Relaxed surfaces of BiNa2KO4 (P2/c)

Miller indices refer to the conventional cell with roughly a = 6.1 Å, b = 6.8 Å, c = 5.7 Å, beta = 109.0°. A slab's termination, or an adsorbate's site, needn't be the most stable one. Unless it was free, the lattice is the bulk crystal's, which may come from another functional.

A (011) slab (6 Bi, 6 K, 12 Na and 24 O atoms), relaxed in r2SCAN+rVV10:
48
Lattice="6.1834 0 0 2.1402 8.6547 0 0 0 27.2393" pbc="T T F"
Na 2.376 3.954 7.932
O 7.272 5.867 7.889
Na 6.525 8.254 7.935
O 3.637 1.935 8.084
K 1.412 0.83 8.548
O 4.778 7.151 8.851
O 6.367 3.275 9.076
Bi 5.734 5.364 9.102
O 3.902 4.38 9.721
O 5.421 0.414 9.94
Bi 4.568 2.284 9.851
K 2.556 6.714 10.032
O 6.474 5.684 10.95
Na 5.631 7.999 11.02
O 2.802 1.68 11.056
Na 1.426 3.612 11.051
O 5.281 2.676 11.881
Na 0.437 0.713 11.987
Na 4.554 5.108 12.128
O 3.73 7.381 12.333
O 2.695 3.964 12.949
Bi 3.522 2.096 13.076
K 7.682 6.329 13.117
O 4.214 0.045 13.256
O 1.732 1.163 13.983
K 6.588 3.533 14.122
Bi 4.564 7.766 14.163
O 5.391 5.898 14.29
O 4.357 2.481 14.906
Na 3.532 4.754 15.112
Na 5.509 0.494 15.253
O 2.805 7.186 15.358
Na 2.456 1.863 16.219
Na 6.66 6.25 16.188
O 5.284 8.182 16.183
O 1.613 4.178 16.29
K 5.53 3.148 17.207
O 0.525 0.793 17.3
Bi 3.519 7.578 17.388
O 4.184 5.482 17.518
Bi 2.353 4.497 18.137
O 1.719 6.587 18.163
O 3.308 2.711 18.389
K 4.534 0.377 18.691
O 4.45 7.927 19.155
Na 1.561 1.607 19.304
Na 5.711 5.907 19.307
O 6.998 3.995 19.35
